Relaxed structures from a DFT study of the reaction O-H* + Hf(NMe2)4 → O-Hf(NMe2)3* + HNMe2 (first ligand exchange) on Si0.5Ge0.5(100), with OH on each dimer's Si and H on its Ge, on alternate sides of the row

They can include metastable forms and reference structures, such as a clean host or a free molecule. Learned potentials proposed many of the starting structures, and made any amorphous part.

A slab (Ge28H24O4Si28), relaxed in r2SCAN+rVV10 with the first 32 atoms held:
84
Lattice="11.0667 0 0 0 11.0667 0 0 0 32.5" pbc="T T F"
H 3.598 0.842 6.015
H 9.121 0.841 6.005
H 4.704 1.916 6.021
H 10.257 1.954 6.036
H 0.807 3.582 6.037
H 6.372 3.599 6.017
H 1.93 4.685 6.029
H 7.483 4.721 6.046
H 9.133 6.326 6.044
H 3.584 6.371 6
H 4.724 7.489 6.036
H 10.237 7.505 6.044
H 0.831 9.102 6.049
H 6.342 9.119 6.042
H 1.928 10.234 6.017
H 7.467 10.225 6.018
Ge 2.767 0 6.959
Ge 8.3 0 6.959
Si 0 2.767 6.959
Ge 5.533 2.767 6.959
Ge 2.767 5.533 6.959
Si 8.3 5.533 6.959
Si 0 8.3 6.959
Si 5.533 8.3 6.959
Si 1.383 1.383 8.343
Ge 6.917 1.383 8.343
Si 4.15 4.15 8.343
Ge 9.683 4.15 8.343
Si 1.383 6.917 8.343
Si 6.917 6.917 8.343
Ge 4.15 9.683 8.343
Ge 9.683 9.683 8.343
Si 2.723 2.809 9.675
Si 0.047 5.517 9.702
Ge 5.538 5.529 9.721
Ge 2.755 8.275 9.742
Si 8.256 8.305 9.688
Si 5.546 11.052 9.714
Ge 0.002 0.042 9.761
Ge 8.334 2.738 9.786
Ge 4.115 1.389 10.989
Ge 9.662 6.904 10.99
Si 1.365 4.132 11.13
Si 6.936 4.158 11.064
Si 1.399 9.697 11.06
Si 9.718 1.395 11.225
Ge 4.167 6.915 11.216
Ge 6.904 9.672 11.165
Ge 5.531 2.779 12.377
Si 8.284 5.538 12.362
Ge 11.05 8.327 12.374
Si 2.772 11.052 12.361
Si 0.037 2.765 12.57
Ge 2.729 5.493 12.609
Si 5.54 8.305 12.63
Ge 8.339 11.063 12.631
Si 1.452 1.29 13.812
Si 6.986 6.842 13.834
Si 4.084 9.759 13.838
Ge 6.831 1.433 13.935
Ge 9.637 4.225 13.855
Ge 1.292 6.982 13.928
Si 9.764 9.613 13.919
Ge 4.212 4.083 13.958
Si 5.005 0.43 15.114
Ge 3.261 2.164 15.136
Si 6.044 5.093 15.12
Si 10.536 6.027 15.136
Ge 8.802 7.771 15.114
Ge 2.255 8.886 15.12
Si 0.486 10.608 15.078
Ge 7.766 3.332 15.156
H 2.826 2.493 16.579
H 8.17 2.986 16.602
O 5.574 5.543 16.646
H 8.371 8.127 16.55
H 2.65 8.54 16.567
O 5.375 10.94 16.633
O 0.009 11.054 16.604
O 10.885 5.488 16.665
H 0.581 0.607 17.066
H 6.129 6.189 17.094
H 5.913 0.448 17.184
H 0.345 6.07 17.22

A slab (C8Ge28H48HfN4O4Si28), relaxed in r2SCAN+rVV10 with the first 32 atoms held:
121
Lattice="11.0667 0 0 0 11.0667 0 0 0 32.5" pbc="T T F"
H 3.598 0.842 6.015
H 9.121 0.841 6.005
H 4.704 1.916 6.021
H 10.257 1.954 6.036
H 0.807 3.582 6.037
H 6.372 3.599 6.016
H 1.93 4.685 6.029
H 7.483 4.721 6.046
H 9.133 6.326 6.044
H 3.584 6.371 6
H 4.724 7.489 6.036
H 10.237 7.505 6.044
H 0.831 9.102 6.049
H 6.342 9.119 6.042
H 1.928 10.234 6.016
H 7.467 10.225 6.018
Ge 2.767 0 6.959
Ge 8.3 0 6.959
Si 0 2.767 6.959
Ge 5.533 2.767 6.959
Ge 2.767 5.533 6.959
Si 8.3 5.533 6.959
Si 0 8.3 6.959
Si 5.533 8.3 6.959
Si 1.383 1.383 8.343
Ge 6.917 1.383 8.343
Si 4.15 4.15 8.343
Ge 9.683 4.15 8.343
Si 1.383 6.917 8.343
Si 6.917 6.917 8.343
Ge 4.15 9.683 8.343
Ge 9.683 9.683 8.343
Si 2.723 2.81 9.678
Si 0.054 5.514 9.703
Ge 5.536 5.528 9.724
Ge 2.753 8.273 9.738
Si 8.258 8.302 9.686
Si 5.543 11.056 9.715
Ge 0.003 0.043 9.762
Ge 8.332 2.739 9.782
Ge 4.116 1.395 10.998
Ge 9.667 6.899 10.984
Si 1.372 4.135 11.141
Si 6.938 4.154 11.065
Si 1.4 9.693 11.058
Si 9.724 1.41 11.22
Ge 4.147 6.904 11.216
Ge 6.901 9.67 11.155
Ge 5.525 2.794 12.393
Si 8.299 5.525 12.356
Ge 11.057 8.315 12.369
Si 2.771 11.05 12.36
Ge 8.338 0.006 12.602
Si 0.038 2.779 12.581
Ge 2.722 5.491 12.646
Si 5.524 8.297 12.606
Si 1.453 1.291 13.812
Si 6.967 6.829 13.787
Si 4.083 9.746 13.83
Ge 6.838 1.427 13.922
Ge 9.667 4.257 13.888
Si 9.761 9.627 13.878
Ge 4.226 4.095 14.012
Ge 1.262 6.976 13.963
Ge 8.742 7.812 15.043
Si 5.025 0.406 15.098
Ge 3.281 2.13 15.136
Ge 7.802 3.304 15.146
Si 6.126 5.078 15.143
Ge 2.246 8.888 15.113
Si 0.48 10.6 15.055
Si 10.492 6.089 15.233
H 3.206 6.115 16.367
H 8.201 8.231 16.425
H 2.003 4.833 16.512
H 2.852 2.382 16.596
H 8.165 2.972 16.607
H 2.619 8.582 16.576
O 5.412 10.922 16.621
O 11.059 11.008 16.593
O 5.992 5.509 16.744
O 10.768 5.763 16.784
H 0.181 3.231 17.043
H 5.283 6.122 16.968
H 0.535 0.589 17.054
C 2.771 5.374 17.069
H 5.945 0.452 17.153
H 3.565 4.656 17.32
H 9.147 6.949 17.759
H 10.677 8.689 17.757
H 10.107 2.158 17.865
C 11.007 2.773 18.006
N 2.227 6.015 18.241
H 0.772 2.092 18.275
H 3.761 7.461 18.3
H 9.106 9.287 18.297
C 9.933 8.618 18.552
N 9.483 7.22 18.682
Hf 0.255 5.734 18.76
N 10.809 3.774 19.03
C 3.269 6.718 18.953
H 4.056 6.036 19.317
H 7.524 7.726 19.33
H 7.994 6.026 19.545
H 10.39 8.953 19.481
C 8.347 7.056 19.602
H 2.863 7.258 19.808
H 9.459 2.583 20.123
C 10.384 3.161 20.27
H 8.656 7.265 20.623
H 0.072 2.465 20.671
H 1.729 4.7 20.653
N 0.432 6.382 20.721
H 10.187 3.92 21.029
H 10.428 8.112 21.261
C 1.386 5.474 21.351
H 2.282 6.005 21.705
C 0.054 7.386 21.681
H 0.93 7.946 22.049
H 0.943 4.957 22.215
H 10.639 6.944 22.568

A slab (C8Ge28H48HfN4O4Si28), relaxed in r2SCAN+rVV10 with the first 32 atoms held:
121
Lattice="11.0667 0 0 0 11.0667 0 0 0 32.5" pbc="T T F"
H 3.598 0.842 6.015
H 9.121 0.841 6.005
H 4.704 1.916 6.021
H 10.257 1.954 6.036
H 0.807 3.582 6.037
H 6.372 3.599 6.016
H 1.93 4.685 6.029
H 7.483 4.721 6.046
H 9.133 6.326 6.044
H 3.584 6.371 6
H 4.724 7.489 6.036
H 10.237 7.505 6.044
H 0.831 9.102 6.049
H 6.342 9.119 6.042
H 1.928 10.234 6.016
H 7.467 10.225 6.018
Ge 2.767 0 6.959
Ge 8.3 0 6.959
Si 0 2.767 6.959
Ge 5.533 2.767 6.959
Ge 2.767 5.533 6.959
Si 8.3 5.533 6.959
Si 0 8.3 6.959
Si 5.533 8.3 6.959
Si 1.383 1.383 8.343
Ge 6.917 1.383 8.343
Si 4.15 4.15 8.343
Ge 9.683 4.15 8.343
Si 1.383 6.917 8.343
Si 6.917 6.917 8.343
Ge 4.15 9.683 8.343
Ge 9.683 9.683 8.343
Si 2.722 2.81 9.678
Si 0.054 5.512 9.702
Ge 5.536 5.528 9.724
Ge 2.754 8.274 9.738
Si 8.258 8.302 9.685
Si 5.541 11.056 9.716
Ge 0.003 0.043 9.762
Ge 8.333 2.741 9.783
Ge 4.113 1.395 10.999
Ge 9.666 6.897 10.981
Si 1.373 4.134 11.142
Si 6.938 4.156 11.066
Si 1.401 9.694 11.058
Si 9.724 1.411 11.219
Ge 4.147 6.904 11.218
Ge 6.899 9.669 11.154
Ge 5.528 2.792 12.391
Si 8.296 5.53 12.358
Ge 11.063 8.307 12.362
Si 2.765 11.054 12.365
Ge 8.338 0.006 12.597
Si 0.04 2.777 12.583
Ge 2.722 5.492 12.647
Si 5.524 8.299 12.608
Si 1.449 1.294 13.827
Si 6.968 6.835 13.797
Si 4.079 9.747 13.829
Ge 6.837 1.421 13.921
Ge 9.661 4.254 13.882
Si 9.766 9.624 13.858
Ge 4.231 4.096 14.008
Ge 1.258 6.969 13.97
Ge 8.75 7.824 15.042
Si 5.021 0.405 15.098
Ge 3.286 2.138 15.139
Ge 7.803 3.297 15.144
Si 6.132 5.073 15.141
Ge 2.243 8.887 15.112
Si 0.473 10.591 15.055
Si 10.479 6.079 15.236
H 3.278 6.201 16.375
H 8.245 8.277 16.429
H 2.049 4.944 16.496
H 2.875 2.409 16.6
H 8.166 2.969 16.605
H 2.614 8.59 16.576
O 5.401 10.917 16.621
O 11.028 10.957 16.594
O 6.003 5.494 16.746
O 10.737 5.743 16.788
H 0.28 3.318 16.935
H 5.319 6.133 16.969
H 0.45 0.576 17.061
C 2.813 5.473 17.069
H 5.946 0.437 17.152
H 3.583 4.74 17.348
H 9.81 7.625 17.602
H 10.195 2.23 17.719
C 0.044 2.819 17.878
H 0.869 2.11 18.095
N 2.247 6.135 18.22
H 3.778 7.58 18.331
H 8.188 6.238 18.428
N 9.823 7.549 18.618
Hf 0.304 5.764 18.743
H 0.097 9.158 18.742
H 7.728 7.915 18.764
H 9.461 9.634 18.782
N 10.952 3.764 18.957
C 3.27 6.833 18.965
C 8.458 7.132 18.992
C 10.181 8.885 19.124
H 4.045 6.149 19.349
H 2.84 7.366 19.814
H 9.617 2.507 19.999
H 8.417 6.907 20.057
C 10.546 3.075 20.164
H 10.211 8.88 20.21
H 0.239 2.35 20.502
H 1.987 4.891 20.571
N 0.332 6.207 20.769
H 10.366 3.782 20.973
C 1.445 5.455 21.34
H 9.79 7.363 21.48
H 2.174 6.118 21.83
C 10.687 6.86 21.837
H 1.101 4.729 22.09
H 0.242 7.611 22.351
H 10.369 6.138 22.606

A slab (C8Ge28H48HfN4O4Si28), relaxed in r2SCAN+rVV10 with the first 32 atoms held:
121
Lattice="11.0667 0 0 0 11.0667 0 0 0 32.5" pbc="T T F"
H 3.598 0.842 6.015
H 9.121 0.841 6.005
H 4.704 1.916 6.021
H 10.257 1.954 6.036
H 0.807 3.582 6.037
H 6.372 3.599 6.016
H 1.93 4.685 6.029
H 7.483 4.721 6.046
H 9.133 6.326 6.044
H 3.584 6.371 6
H 4.724 7.489 6.036
H 10.237 7.505 6.044
H 0.831 9.102 6.049
H 6.342 9.119 6.042
H 1.928 10.234 6.016
H 7.467 10.225 6.018
Ge 2.767 0 6.959
Ge 8.3 0 6.959
Si 0 2.767 6.959
Ge 5.533 2.767 6.959
Ge 2.767 5.533 6.959
Si 8.3 5.533 6.959
Si 0 8.3 6.959
Si 5.533 8.3 6.959
Si 1.383 1.383 8.343
Ge 6.917 1.383 8.343
Si 4.15 4.15 8.343
Ge 9.683 4.15 8.343
Si 1.383 6.917 8.343
Si 6.917 6.917 8.343
Ge 4.15 9.683 8.343
Ge 9.683 9.683 8.343
Si 2.714 2.814 9.667
Si 0.045 5.513 9.703
Ge 5.544 5.527 9.726
Ge 2.755 8.279 9.742
Si 8.262 8.299 9.685
Si 5.544 11.051 9.711
Ge 0.001 0.044 9.765
Ge 8.336 2.74 9.789
Ge 4.103 1.393 10.97
Ge 9.661 6.895 10.995
Si 1.352 4.122 11.134
Si 6.952 4.165 11.077
Si 1.396 9.697 11.065
Ge 6.914 9.67 11.15
Si 9.722 1.404 11.234
Ge 4.165 6.915 11.213
Ge 5.524 2.774 12.349
Si 2.758 0.01 12.355
Si 8.302 5.537 12.399
Ge 11.052 8.314 12.375
Si 0.027 2.771 12.608
Ge 2.716 5.488 12.593
Si 5.556 8.304 12.61
Ge 8.346 11.056 12.619
Si 6.989 6.856 13.849
Si 4.108 9.778 13.781
Si 1.443 1.29 13.853
Ge 6.817 1.42 13.901
Ge 4.199 4.076 13.922
Ge 9.659 4.251 13.935
Ge 1.275 6.946 13.933
Si 9.77 9.609 13.912
Ge 2.296 8.868 15.019
Si 5.002 0.429 15.099
Ge 3.273 2.174 15.139
Ge 7.716 3.324 15.119
Si 6.014 5.092 15.086
Ge 8.799 7.792 15.135
Si 0.527 10.542 15.083
Si 10.556 6.066 15.276
H 8.352 8.216 16.547
H 2.747 8.638 16.469
H 2.879 2.544 16.581
H 7.984 2.946 16.59
O 5.522 5.501 16.621
O 5.377 10.927 16.617
H 0.378 2.379 16.728
O 0.251 10.76 16.706
O 10.95 5.753 16.806
H 0.076 0.59 17.008
H 10.088 3.464 16.961
H 6.171 5.979 17.149
H 5.905 0.446 17.166
H 2.956 5.765 17.379
H 1.353 7.382 17.401
C 10.749 2.781 17.49
H 8.435 5.279 17.539
H 3.744 7.283 17.826
H 10.115 1.958 17.868
C 3.014 6.536 18.148
H 7.547 6.634 18.27
N 1.677 7.137 18.334
C 8.135 5.723 18.493
H 1.879 1.955 18.637
N 0.388 3.445 18.553
H 2.44 9.079 18.733
Hf 0.129 5.464 18.837
H 7.461 5.011 18.997
H 0.707 8.861 19.027
H 3.354 6.076 19.074
C 1.685 8.386 19.116
C 1.194 2.505 19.301
N 9.285 6.058 19.295
H 0.576 1.752 19.817
H 1.798 3.022 20.047
H 1.882 8.174 20.163
H 8.305 7.627 20.305
C 8.878 6.713 20.521
N 0.994 5.514 20.723
H 2.817 6.552 20.936
H 10.35 4.284 21.007
H 8.236 6.069 21.144
H 9.749 6.997 21.114
C 2.118 5.95 21.513
C 0.143 4.676 21.564
H 2.681 5.094 21.918
H 0.692 3.809 21.958
H 10.811 5.236 22.422
H 1.799 6.552 22.379

A slab (C8Ge28H48HfN4O4Si28), relaxed in r2SCAN+rVV10 with the first 32 atoms held:
121
Lattice="11.0667 0 0 0 11.0667 0 0 0 32.5" pbc="T T F"
H 3.598 0.842 6.015
H 9.121 0.841 6.006
H 4.704 1.916 6.021
H 10.257 1.954 6.036
H 0.807 3.582 6.037
H 6.372 3.599 6.017
H 1.93 4.685 6.029
H 7.483 4.721 6.046
H 9.133 6.326 6.044
H 3.584 6.371 6
H 4.724 7.488 6.036
H 10.237 7.505 6.044
H 0.831 9.102 6.049
H 6.342 9.119 6.042
H 1.928 10.234 6.017
H 7.467 10.225 6.018
Ge 2.767 0 6.959
Ge 8.3 0 6.959
Si 0 2.767 6.959
Ge 5.533 2.767 6.959
Ge 2.767 5.533 6.959
Si 8.3 5.533 6.959
Si 0 8.3 6.959
Si 5.533 8.3 6.959
Si 1.383 1.383 8.343
Ge 6.917 1.383 8.343
Si 4.15 4.15 8.343
Ge 9.683 4.15 8.343
Si 1.383 6.917 8.343
Si 6.917 6.917 8.343
Ge 4.15 9.683 8.343
Ge 9.683 9.683 8.343
Si 2.725 2.81 9.676
Si 0.052 5.515 9.704
Ge 5.533 5.53 9.721
Ge 2.755 8.273 9.74
Si 8.258 8.304 9.687
Si 5.544 11.054 9.717
Ge 0.003 0.039 9.76
Ge 8.331 2.741 9.784
Ge 4.115 1.393 10.998
Ge 9.667 6.904 10.986
Si 1.378 4.137 11.137
Si 6.93 4.158 11.063
Si 1.4 9.692 11.059
Si 9.723 1.403 11.215
Ge 4.153 6.907 11.22
Ge 6.899 9.665 11.16
Si 8.281 5.54 12.35
Ge 5.526 2.79 12.393
Ge 11.063 8.313 12.376
Si 2.768 11.051 12.362
Si 0.046 2.77 12.563
Ge 2.728 5.493 12.647
Si 5.525 8.297 12.623
Ge 8.342 11.064 12.603
Si 1.45 1.292 13.815
Ge 9.663 4.25 13.833
Si 6.975 6.841 13.822
Si 4.074 9.749 13.836
Ge 6.836 1.414 13.919
Si 9.766 9.623 13.884
Ge 4.229 4.092 14.012
Ge 1.276 6.977 13.972
Si 5.017 0.409 15.106
Ge 3.274 2.137 15.142
Ge 7.822 3.294 15.117
Si 6.136 5.058 15.142
Ge 8.771 7.812 15.074
Ge 2.241 8.897 15.132
Si 0.471 10.611 15.07
Si 10.481 6.063 15.177
H 3.281 6.152 16.423
H 2.065 4.877 16.488
H 8.333 8.213 16.493
H 2.838 2.402 16.598
H 8.213 2.968 16.579
H 2.627 8.588 16.588
O 5.398 10.925 16.628
O 11.032 11.041 16.594
O 10.691 5.624 16.717
O 6.015 5.432 16.761
H 5.289 6.013 17.014
H 5.995 0.409 17.14
H 0.545 0.567 17.084
C 2.785 5.427 17.102
H 3.55 4.703 17.427
H 8.48 5.062 17.824
H 10.494 2.639 17.949
N 2.143 6.089 18.207
H 0.998 1.964 18.431
H 3.652 7.561 18.382
H 10.959 8.412 18.356
H 8.397 7.331 18.482
Hf 0.175 5.607 18.633
C 0.096 2.488 18.802
N 8.749 5.275 18.783
C 3.11 6.815 18.991
H 6.985 6.431 19.074
C 8.073 6.531 19.146
H 8.654 3.231 19.282
N 0.454 3.74 19.416
H 3.874 6.147 19.429
H 10.664 1.798 19.502
C 10.93 8.432 19.453
H 7.161 4.138 19.626
C 8.257 4.182 19.631
H 9.994 8.934 19.745
H 2.622 7.346 19.81
H 0.697 9.075 19.777
N 11.031 7.097 20.003
H 2.361 3.068 20.058
H 8.348 6.796 20.167
C 1.459 3.569 20.446
H 8.602 4.342 20.654
H 1.774 4.536 20.849
H 1.083 2.968 21.288
C 11.002 7.087 21.443
H 0.006 6.065 21.825
H 10.072 7.525 21.84
H 0.767 7.666 21.876

A slab (Ge28H24O4Si28), relaxed in r2SCAN+rVV10 with the first 32 atoms held:
84
Lattice="11.0667 0 0 0 11.0667 0 0 0 32.5" pbc="T T F"
H 3.598 0.842 6.015
H 9.121 0.841 6.006
H 4.704 1.916 6.021
H 10.257 1.954 6.036
H 0.807 3.582 6.037
H 6.372 3.599 6.017
H 1.93 4.685 6.029
H 7.483 4.721 6.046
H 9.133 6.326 6.044
H 3.584 6.371 6
H 4.724 7.488 6.036
H 10.237 7.505 6.044
H 0.831 9.102 6.049
H 6.342 9.119 6.042
H 1.928 10.234 6.017
H 7.467 10.225 6.018
Ge 2.767 0 6.959
Ge 8.3 0 6.959
Si 0 2.767 6.959
Ge 5.533 2.767 6.959
Ge 2.767 5.533 6.959
Si 8.3 5.533 6.959
Si 0 8.3 6.959
Si 5.533 8.3 6.959
Si 1.383 1.383 8.343
Ge 6.917 1.383 8.343
Si 4.15 4.15 8.343
Ge 9.683 4.15 8.343
Si 1.383 6.917 8.343
Si 6.917 6.917 8.343
Ge 4.15 9.683 8.343
Ge 9.683 9.683 8.343
Si 2.723 2.808 9.675
Si 0.047 5.516 9.703
Ge 5.537 5.529 9.721
Ge 2.756 8.275 9.741
Si 8.257 8.305 9.688
Si 5.547 11.051 9.715
Ge 0.001 0.041 9.76
Ge 8.333 2.738 9.787
Ge 4.116 1.39 10.989
Ge 9.662 6.904 10.99
Si 1.366 4.132 11.131
Si 6.935 4.158 11.064
Si 1.398 9.696 11.058
Si 9.718 1.396 11.224
Ge 4.164 6.913 11.217
Ge 6.905 9.671 11.165
Ge 5.53 2.782 12.378
Si 8.282 5.538 12.362
Ge 11.052 8.325 12.372
Si 2.771 11.053 12.358
Si 0.037 2.766 12.57
Ge 2.729 5.491 12.613
Si 5.54 8.302 12.629
Ge 8.34 11.062 12.629
Si 1.455 1.293 13.811
Si 6.985 6.842 13.839
Si 4.084 9.759 13.832
Ge 6.831 1.43 13.933
Ge 9.636 4.226 13.855
Ge 1.287 6.977 13.932
Si 9.769 9.614 13.915
Ge 4.222 4.092 13.966
Si 5.003 0.429 15.112
Ge 3.265 2.168 15.133
Si 6.076 5.083 15.137
Si 10.521 6.034 15.141
Ge 8.796 7.783 15.114
Ge 2.255 8.883 15.113
Si 0.49 10.61 15.075
Ge 7.775 3.316 15.161
H 8.374 8.145 16.55
H 2.829 2.488 16.578
H 8.181 2.977 16.606
H 2.659 8.538 16.56
O 5.37 10.932 16.63
O 0.015 11.052 16.603
O 5.782 5.477 16.722
O 10.857 5.495 16.672
H 5.481 6.37 16.906
H 0.577 0.62 17.058
H 5.889 0.447 17.191
H 10.994 6.162 17.349

A slab (C6Ge28H41HfN3O4Si28), relaxed in r2SCAN+rVV10 with the first 32 atoms held:
111
Lattice="11.0667 0 0 0 11.0667 0 0 0 32.5" pbc="T T F"
H 3.598 0.842 6.015
H 9.121 0.841 6.005
H 4.704 1.916 6.021
H 10.257 1.954 6.036
H 0.807 3.582 6.037
H 6.372 3.599 6.017
H 1.93 4.685 6.029
H 7.483 4.721 6.046
H 9.133 6.326 6.044
H 3.584 6.371 6
H 4.724 7.489 6.036
H 10.237 7.505 6.044
H 0.831 9.102 6.049
H 6.342 9.119 6.042
H 1.928 10.234 6.017
H 7.467 10.225 6.018
Ge 2.767 0 6.959
Ge 8.3 0 6.959
Si 0 2.767 6.959
Ge 5.533 2.767 6.959
Ge 2.767 5.533 6.959
Si 8.3 5.533 6.959
Si 0 8.3 6.959
Si 5.533 8.3 6.959
Si 1.383 1.383 8.343
Ge 6.917 1.383 8.343
Si 4.15 4.15 8.343
Ge 9.683 4.15 8.343
Si 1.383 6.917 8.343
Si 6.917 6.917 8.343
Ge 4.15 9.683 8.343
Ge 9.683 9.683 8.343
Si 2.724 2.809 9.674
Si 0.051 5.514 9.702
Ge 5.534 5.53 9.72
Ge 2.754 8.276 9.742
Si 8.259 8.305 9.686
Si 5.545 11.054 9.716
Ge 0.002 0.039 9.761
Ge 8.332 2.738 9.786
Ge 4.116 1.394 10.995
Ge 9.667 6.904 10.985
Si 1.368 4.129 11.133
Si 6.931 4.158 11.062
Si 1.398 9.694 11.063
Si 9.718 1.395 11.222
Ge 4.161 6.914 11.217
Ge 6.908 9.673 11.161
Si 8.283 5.539 12.348
Ge 5.528 2.787 12.39
Ge 11.057 8.316 12.379
Si 2.767 11.058 12.362
Si 0.035 2.762 12.569
Ge 2.728 5.489 12.617
Si 5.541 8.307 12.619
Ge 8.342 11.063 12.629
Si 1.446 1.289 13.824
Ge 9.644 4.238 13.838
Si 6.992 6.851 13.82
Si 4.09 9.763 13.826
Ge 6.832 1.429 13.94
Ge 1.282 6.96 13.946
Si 9.765 9.607 13.914
Ge 4.221 4.103 13.985
Si 5 0.431 15.116
Ge 3.258 2.171 15.14
Ge 7.786 3.325 15.143
Si 6.1 5.094 15.126
Ge 8.795 7.776 15.113
Ge 2.27 8.87 15.1
Si 0.499 10.577 15.072
Si 10.52 6.023 15.171
H 8.342 8.154 16.533
H 2.816 2.49 16.586
H 8.169 3.021 16.605
H 2.673 8.572 16.559
O 5.36 10.933 16.638
O 0.04 10.955 16.625
O 5.88 5.515 16.72
O 10.846 5.555 16.683
H 5.506 6.386 16.884
H 0.723 0.265 17.187
H 5.913 0.432 17.183
H 3.456 5.168 17.492
H 0.153 2.536 17.704
H 2.308 6.493 17.75
H 9.598 1.868 17.869
C 2.866 5.695 18.256
C 10.432 2.303 18.436
Hf 0.007 5.134 18.605
H 8.618 6.347 18.702
H 3.317 3.171 18.916
N 1.964 4.791 18.949
H 3.572 6.177 18.949
H 8.966 8.049 19.024
H 10.825 1.518 19.102
N 10.047 3.49 19.173
C 9.057 7.036 19.438
H 8.049 2.904 19.531
C 2.669 3.721 19.616
N 10.439 6.688 19.72
H 1.964 3.015 20.058
C 8.945 3.245 20.072
H 8.431 6.979 20.341
H 11.039 8.631 20.287
H 3.313 4.105 20.419
H 8.688 4.156 20.615
C 11.059 7.595 20.657
H 9.195 2.47 20.812
H 1.031 7.311 20.826
H 10.541 7.587 21.627

A slab (C6Ge28H41HfN3O4Si28), relaxed in r2SCAN+rVV10 with the first 32 atoms held:
111
Lattice="11.0667 0 0 0 11.0667 0 0 0 32.5" pbc="T T F"
H 3.598 0.842 6.015
H 9.121 0.841 6.005
H 4.704 1.916 6.021
H 10.257 1.954 6.036
H 0.807 3.582 6.037
H 6.372 3.599 6.017
H 1.93 4.685 6.029
H 7.483 4.721 6.046
H 9.133 6.326 6.044
H 3.584 6.371 6
H 4.724 7.489 6.036
H 10.237 7.505 6.044
H 0.831 9.102 6.049
H 6.342 9.119 6.042
H 1.928 10.234 6.017
H 7.467 10.225 6.018
Ge 2.767 0 6.959
Ge 8.3 0 6.959
Si 0 2.767 6.959
Ge 5.533 2.767 6.959
Ge 2.767 5.533 6.959
Si 8.3 5.533 6.959
Si 0 8.3 6.959
Si 5.533 8.3 6.959
Si 1.383 1.383 8.343
Ge 6.917 1.383 8.343
Si 4.15 4.15 8.343
Ge 9.683 4.15 8.343
Si 1.383 6.917 8.343
Si 6.917 6.917 8.343
Ge 4.15 9.683 8.343
Ge 9.683 9.683 8.343
Si 2.724 2.809 9.675
Si 0.051 5.517 9.704
Ge 5.535 5.529 9.721
Ge 2.753 8.274 9.741
Si 8.258 8.303 9.687
Si 5.547 11.053 9.716
Ge 0.002 0.041 9.759
Ge 8.331 2.739 9.786
Ge 4.118 1.395 10.994
Ge 9.667 6.907 10.989
Si 1.373 4.134 11.133
Si 6.932 4.158 11.065
Si 1.397 9.695 11.059
Si 9.719 1.397 11.219
Ge 4.158 6.909 11.216
Ge 6.903 9.667 11.162
Ge 5.523 2.792 12.392
Si 8.287 5.536 12.353
Ge 11.052 8.328 12.38
Si 2.774 11.05 12.355
Si 0.04 2.767 12.563
Ge 2.73 5.491 12.629
Si 5.532 8.297 12.623
Ge 8.342 11.06 12.619
Si 1.456 1.291 13.802
Ge 9.654 4.236 13.845
Si 6.984 6.841 13.82
Si 4.079 9.751 13.834
Ge 6.831 1.42 13.922
Ge 1.277 6.973 13.944
Si 9.761 9.62 13.92
Ge 4.226 4.103 14.005
Si 5.012 0.415 15.108
Ge 3.269 2.149 15.134
Ge 7.805 3.294 15.133
Si 6.129 5.069 15.14
Ge 8.777 7.786 15.101
Ge 2.244 8.883 15.118
Si 0.486 10.618 15.074
Si 10.505 6.05 15.164
H 8.33 8.136 16.531
O 0.037 0.03 16.605
H 2.824 2.423 16.589
H 8.198 2.956 16.584
H 2.643 8.551 16.57
O 5.386 10.926 16.629
O 5.968 5.461 16.746
O 10.817 5.65 16.699
H 0.613 0.679 17.019
H 3.322 5.939 16.972
H 5.516 6.285 16.952
H 5.968 0.415 17.154
H 2.259 4.607 17.415
C 2.912 5.384 17.833
H 0.219 8.554 17.972
H 3.745 4.869 18.33
H 9.646 9.115 18.299
Hf 0.203 5.882 18.613
H 3.523 7.878 18.593
N 2.179 6.252 18.733
H 8.895 4.465 18.828
C 10.539 8.683 18.77
H 9.406 2.775 18.883
C 3.015 7.255 19.346
C 9.468 3.735 19.417
N 10.26 7.421 19.434
H 10.948 9.431 19.465
N 10.842 4.169 19.594
H 0.585 2.231 19.824
H 3.795 6.799 19.973
H 2.417 7.914 19.978
H 8.3 7.919 20.04
C 0.571 3.212 20.324
H 1.6 3.564 20.412
H 8.949 3.62 20.38
C 9.247 7.542 20.455
H 9.054 6.573 20.918
H 9.554 8.24 21.247
H 0.179 3.049 21.338
